Relaxed structures: P42/mnm TaO2(110) on C2/c Cu6Sn5(001)

4 cells of TaO2(110) on 2 of Cu6Sn5(001), with [1-10] along [010]; the film is strained by +3.4% and −4.1% in the plane and +1.2% along its normal. The learned potential PET-MAD placed the film on the substrate, for up to three pairs of terminations. DFT then relaxed up to 6 Å on each side of the interface, with the rest of the substrate held and the rest of the film rigid, and the same atoms of each slab alone.

The interface (36 Cu, 64 O, 30 Sn and 32 Ta atoms), relaxed in r2SCAN+rVV10:
162
Lattice="-3.9916 6.0363 0 -9.1285 -6.0363 0 0 0 43.2" pbc="T T F"
Sn -7.541 -2.237 7.5
Sn -4.973 3.799 7.5
Sn -10.885 -1.466 7.869
Sn -4.325 -1.466 7.869
Cu -7.281 -4.793 7.958
Cu -4.713 1.244 7.958
Cu -6.665 -0.07 8.758
Cu -4.096 5.966 8.758
Sn -8.858 1.528 8.879
Sn -2.298 1.528 8.879
Cu -8.731 -1.163 9.69
Cu -2.171 -1.163 9.69
Sn -8.456 -3.821 10.102
Cu -10.938 0.039 10.145
Cu -4.378 0.039 10.145
Sn -5.888 2.216 10.102
Cu -10.699 -2.478 10.545
Cu -4.139 -2.478 10.545
Sn -6.489 -1.346 11.116
Sn -3.92 4.69 11.116
Cu -6.002 -3.97 11.424
Cu -3.434 2.066 11.424
Sn -9.513 -0.523 12.237
Sn -2.953 -0.523 12.237
Cu -7.904 -5.226 12.488
Cu -5.335 0.81 12.488
Sn -10.274 -3.86 12.775
Sn -7.706 2.177 12.775
Cu -7.219 -0.469 13.544
Cu -4.651 5.568 13.544
Sn -6.747 -3.115 13.871
Sn -4.179 2.922 13.871
Cu -9.123 -1.909 14.461
Cu -6.555 4.127 14.461
Cu -8.858 -4.449 14.916
Sn -11.409 -0.59 14.916
Sn -4.849 -0.59 14.916
Cu -6.29 1.588 14.916
Cu -8.523 2.826 15.371
Cu -1.963 2.826 15.371
Sn -8.361 0.189 15.943
Sn -1.785 0.191 15.975
Cu -10.584 1.635 16.33
Cu -4.033 1.677 16.304
Sn -8.882 -2.974 17.047
Sn -6.273 3.08 17.067
Cu -5.957 0.396 17.276
Cu -8.514 -5.595 17.38
Sn -5.601 -2.295 17.573
Sn -3.069 3.836 17.571
Cu -7.878 -0.85 18.319
Cu -1.3 -0.829 18.38
Sn -3.541 0.583 18.695
Sn -10.098 0.604 18.877
Cu -9.975 -2.038 19.258
Cu -3.476 -2.023 19.279
Cu -5.598 -0.801 19.673
Sn -7.141 1.425 19.662
Sn -9.657 -4.649 19.925
Cu -12.158 -0.768 19.861
Cu -2.887 2.777 19.985
Sn -7.56 -2.367 20.455
Cu -5.184 -3.39 20.703
Cu -4.826 1.439 20.777
Sn -5.279 4.06 20.776
Cu -11.197 1.161 21.201
O -7.901 -1.293 22.2
O -5.551 0.226 22.191
O -3.333 1.726 22.348
O -10.13 -2.745 22.39
Ta -9.907 1.793 23.545
Ta -12.156 0.273 23.619
O -1.039 0.777 23.589
O -7.887 1.202 23.635
Ta -2.195 2.54 23.603
Ta -7.592 3.282 23.64
O -3.295 4.242 23.64
Ta -5.356 4.753 23.649
O -5.646 -2.179 23.719
Ta -8.955 -1.924 23.74
O -3.345 -0.694 23.724
Ta -6.751 -0.47 23.667
Ta -4.56 0.928 23.722
O -7.92 -3.651 23.822
O -10.133 -0.3 23.764
O -5.592 2.651 23.767
O -3.293 1.752 25.15
O -10.192 -2.78 25.156
O -7.859 -1.197 25.246
O -5.633 0.233 25.239
O -12.151 0.28 25.605
O -9.879 1.757 25.608
O -7.606 3.268 25.593
O -5.291 4.731 25.625
Ta -11.006 1.005 27.145
Ta -3.318 1.756 27.146
Ta -8.739 2.503 27.147
O -8.158 -3.344 27.195
Ta -10.164 -2.772 27.153
O -5.86 -1.832 27.209
Ta -7.885 -1.269 27.197
O -9.912 -0.702 27.196
O -3.576 -0.325 27.165
Ta -5.601 0.245 27.206
O -7.61 0.827 27.216
O -1.304 1.179 27.174
O -5.332 2.329 27.176
O -3.058 3.833 27.177
Ta -6.451 4.021 27.168
Ta -4.166 5.533 27.161
O -12.158 0.25 28.713
O -9.876 1.759 28.713
O -7.594 3.268 28.713
O -5.312 4.777 28.713
O -10.162 -2.767 29.177
O -7.88 -1.258 29.177
O -5.598 0.251 29.177
O -3.316 1.76 29.177
Ta -9.022 -2.011 30.662
Ta -6.74 -0.502 30.662
Ta -12.158 0.252 30.737
Ta -4.458 1.007 30.662
Ta -9.876 1.761 30.737
Ta -2.176 2.516 30.662
Ta -7.594 3.27 30.737
Ta -5.312 4.779 30.737
O -7.896 -3.71 30.789
O -5.614 -2.201 30.789
O -3.332 -0.692 30.789
O -10.147 -0.313 30.783
O -1.05 0.817 30.789
O -7.865 1.196 30.783
O -5.583 2.705 30.783
O -3.301 4.214 30.783
O -10.165 -2.762 32.257
O -7.883 -1.253 32.257
O -5.601 0.256 32.257
O -3.319 1.765 32.257
O -12.147 0.237 32.892
O -9.865 1.746 32.892
O -7.583 3.255 32.892
O -5.301 4.764 32.892
Ta -10.149 -2.786 34.092
Ta -7.867 -1.277 34.092
Ta -5.585 0.232 34.092
Ta -3.303 1.741 34.092
Ta -11 0.978 34.405
Ta -8.717 2.487 34.405
Ta -6.435 3.996 34.405
Ta -4.153 5.505 34.405
O -8.195 -3.268 34.504
O -5.912 -1.759 34.504
O -9.827 -0.797 34.523
O -3.63 -0.25 34.504
O -7.545 0.712 34.523
O -1.348 1.259 34.504
O -5.263 2.221 34.523
O -2.98 3.73 34.523
O -12.157 0.25 35.721
O -9.875 1.759 35.721
O -7.593 3.268 35.721
O -5.311 4.777 35.721

The strained slab of P42/mnm TaO2(110) alone (64 O and 32 Ta atoms), relaxed in r2SCAN+rVV10:
96
Lattice="-3.9916 6.0363 0 -9.1285 -6.0363 0 0 0 26.88" pbc="T T F"
O -5.648 0.435 6.603
O -3.478 1.874 6.605
O -10.123 -2.871 6.759
O -7.81 -1.341 6.758
O -3.182 -0.933 7.741
O -5.543 -2.274 7.891
O -10.2 -0.241 7.909
O -1.023 0.713 7.889
O -7.844 -3.804 7.989
Ta -9.036 -2 7.984
Ta -6.592 -0.42 7.96
Ta -4.248 0.677 8.028
O -7.898 1.192 7.959
Ta -2.316 2.4 7.96
O -5.647 2.793 7.986
O -3.29 4.237 7.96
Ta -12.198 0.219 8.293
Ta -9.842 1.779 8.29
Ta -7.6 3.16 8.314
Ta -5.218 4.732 8.31
O -10.164 -2.771 9.52
O -7.887 -1.265 9.52
O -5.576 0.236 9.575
O -3.322 1.727 9.574
O -12.151 0.254 10.134
O -9.892 1.749 10.131
O -7.596 3.302 10.149
O -5.35 4.786 10.146
O -8.153 -3.341 11.627
Ta -10.173 -2.764 11.568
O -5.87 -1.834 11.63
Ta -7.888 -1.254 11.569
O -9.908 -0.685 11.628
Ta -5.61 0.257 11.637
O -7.628 0.833 11.61
O -1.305 1.185 11.629
Ta -3.326 1.767 11.637
O -5.35 2.341 11.645
O -3.071 3.847 11.61
O -3.591 -0.32 11.652
Ta -11.024 1.012 11.728
Ta -8.751 2.519 11.729
Ta -6.459 4.029 11.738
Ta -4.179 5.543 11.729
O -12.167 0.253 13.225
O -9.885 1.762 13.225
O -7.603 3.271 13.225
O -5.321 4.78 13.225
O -10.171 -2.764 13.689
O -7.888 -1.255 13.689
O -5.606 0.254 13.689
O -3.324 1.764 13.689
Ta -9.031 -2.008 15.174
Ta -6.748 -0.499 15.174
Ta -12.167 0.255 15.249
Ta -4.466 1.01 15.174
Ta -9.885 1.764 15.249
Ta -2.184 2.519 15.174
Ta -7.603 3.274 15.249
Ta -5.321 4.783 15.249
O -7.905 -3.707 15.301
O -5.623 -2.197 15.301
O -3.341 -0.689 15.301
O -10.156 -0.31 15.295
O -1.059 0.821 15.301
O -7.874 1.199 15.295
O -5.592 2.708 15.295
O -3.309 4.218 15.295
O -10.174 -2.759 16.769
O -7.892 -1.25 16.769
O -5.61 0.259 16.769
O -3.328 1.768 16.769
O -12.156 0.24 17.404
O -9.874 1.749 17.404
O -7.592 3.258 17.404
O -5.309 4.767 17.404
Ta -10.158 -2.783 18.604
Ta -7.875 -1.274 18.604
Ta -5.593 0.236 18.604
Ta -3.311 1.745 18.604
Ta -11.008 0.981 18.917
Ta -8.726 2.49 18.917
Ta -6.444 3.999 18.917
Ta -4.162 5.508 18.917
O -8.203 -3.265 19.015
O -5.921 -1.756 19.015
O -9.835 -0.794 19.035
O -3.639 -0.247 19.015
O -7.553 0.715 19.035
O -1.357 1.262 19.015
O -5.271 2.224 19.035
O -2.989 3.733 19.035
O -12.166 0.253 20.233
O -9.884 1.762 20.233
O -7.601 3.272 20.233
O -5.319 4.781 20.233

The interface (36 Cu, 64 O, 30 Sn and 32 Ta atoms), relaxed in r2SCAN+rVV10:
162
Lattice="-3.9916 6.0363 0 -9.1285 -6.0363 0 0 0 43.2" pbc="T T F"
Sn -8.951 1.441 7.494
Sn -2.391 1.441 7.494
Cu -6.705 0.147 7.552
Cu -0.145 0.147 7.552
Cu -8.726 -1.112 8.258
Cu -2.166 -1.112 8.258
Sn -8.322 -3.702 8.518
Sn -5.754 2.334 8.518
Cu -10.955 0.054 8.58
Cu -4.395 0.054 8.58
Cu -10.674 -2.495 8.967
Cu -4.114 -2.495 8.967
Sn -6.431 -1.36 9.598
Sn -3.863 4.676 9.598
Cu -9.977 2.069 9.953
Cu -3.417 2.069 9.953
Sn -9.566 -0.517 10.724
Sn -3.006 -0.517 10.724
Cu -7.925 -5.2 10.973
Cu -5.357 0.836 10.973
Sn -10.225 -3.871 11.205
Sn -7.657 2.166 11.205
Cu -7.231 -0.479 12.013
Cu -4.663 5.558 12.013
Sn -6.747 -3.115 12.342
Sn -4.179 2.922 12.342
Cu -9.123 -1.909 12.932
Cu -6.555 4.127 12.932
Cu -8.858 -4.449 13.387
Sn -11.409 -0.59 13.387
Sn -4.849 -0.59 13.387
Cu -6.29 1.588 13.387
Cu -8.523 2.826 13.842
Cu -1.963 2.826 13.842
Sn -8.344 0.167 14.432
Sn -1.784 0.167 14.432
Cu -10.594 1.638 14.759
Cu -4.033 1.638 14.759
Sn -8.845 -2.915 15.528
Sn -6.277 3.122 15.528
Cu -12.487 0.383 15.805
Cu -5.948 0.369 15.784
Sn -5.665 -2.324 16.111
Sn -3.079 3.697 16.118
Cu -7.891 -0.853 16.9
Cu -5.26 5.183 16.902
Sn -3.507 0.531 17.068
Sn -10.151 0.596 17.255
Cu -3.333 -2.055 17.785
Cu -9.966 -2.007 17.777
Sn -9.461 -4.587 18.201
Cu -5.625 -0.839 18.245
Sn -7.057 1.389 18.169
Cu -12.244 -0.839 18.257
Cu -5.386 -3.321 18.612
Cu -2.71 2.662 18.654
Cu -4.584 1.195 19.327
Sn -7.761 -2.051 19.507
Sn -5.092 3.764 19.496
Cu -7.273 -4.698 19.728
Sn -4.082 -1.573 20.359
Sn -10.697 -1.283 20.382
Cu -6.54 0.218 20.422
Sn -2.252 0.784 20.522
Sn -8.862 1.479 20.897
Cu -3.914 5.75 20.958
O -5.663 0.225 22.183
O -3.177 1.66 22.187
O -10.16 -2.849 22.38
O -7.831 -1.307 22.424
O -5.589 2.751 23.406
O -3.263 -0.769 23.511
Ta -12.126 0.177 23.602
Ta -4.451 1.002 23.629
O -7.841 -3.807 23.652
O -5.585 -2.257 23.728
Ta -8.979 -2.118 23.656
Ta -6.609 -0.499 23.715
O -10.125 -0.392 23.687
Ta -9.814 1.689 23.695
Ta -2.257 2.423 23.749
Ta -7.629 3.171 23.674
Ta -5.243 4.799 23.71
O -3.277 4.121 23.796
O -1.047 0.793 23.852
O -7.759 1.113 23.893
O -10.122 -2.822 25.195
O -7.83 -1.356 25.175
O -5.481 0.217 25.218
O -3.379 1.659 25.235
O -12.13 0.175 25.617
O -7.571 3.236 25.602
O -5.252 4.704 25.628
O -9.809 1.679 25.664
O -8.103 -3.401 27.206
Ta -10.129 -2.841 27.18
O -5.813 -1.899 27.194
Ta -7.827 -1.318 27.165
O -9.847 -0.758 27.21
O -3.532 -0.389 27.217
Ta -5.565 0.171 27.204
O -7.568 0.758 27.187
Ta -10.993 0.929 27.177
O -1.261 1.113 27.192
Ta -3.254 1.699 27.21
O -5.297 2.261 27.212
Ta -8.678 2.455 27.197
O -3.015 3.771 27.205
Ta -6.42 3.943 27.197
Ta -4.105 5.475 27.186
O -12.115 0.183 28.735
O -9.832 1.692 28.735
O -7.55 3.201 28.735
O -5.268 4.71 28.735
O -10.118 -2.834 29.199
O -7.836 -1.325 29.199
O -5.554 0.184 29.199
O -3.272 1.693 29.199
Ta -8.978 -2.078 30.684
Ta -6.696 -0.569 30.684
Ta -4.414 0.94 30.684
Ta -2.132 2.449 30.684
O -7.853 -3.777 30.811
O -5.57 -2.267 30.811
O -3.288 -0.758 30.811
O -10.103 -0.38 30.805
Ta -12.114 0.185 30.759
O -1.006 0.751 30.811
O -7.821 1.129 30.805
Ta -9.832 1.695 30.759
O -5.539 2.638 30.805
Ta -7.55 3.204 30.759
O -3.257 4.147 30.805
Ta -5.268 4.713 30.759
O -10.122 -2.829 32.279
O -7.839 -1.32 32.279
O -5.557 0.189 32.279
O -3.275 1.698 32.279
O -12.103 0.17 32.914
O -9.821 1.679 32.914
O -7.539 3.188 32.914
O -5.257 4.697 32.914
Ta -10.105 -2.853 34.114
Ta -7.823 -1.343 34.114
Ta -5.541 0.166 34.114
Ta -3.259 1.675 34.114
Ta -10.956 0.911 34.427
Ta -8.674 2.42 34.427
Ta -6.391 3.929 34.427
Ta -4.109 5.438 34.427
O -8.151 -3.335 34.525
O -5.869 -1.826 34.525
O -9.783 -0.864 34.545
O -3.587 -0.317 34.525
O -7.501 0.645 34.545
O -1.304 1.192 34.525
O -5.219 2.154 34.545
O -2.937 3.663 34.545
O -12.113 0.183 35.743
O -9.831 1.693 35.743
O -7.549 3.202 35.743
O -5.267 4.711 35.743
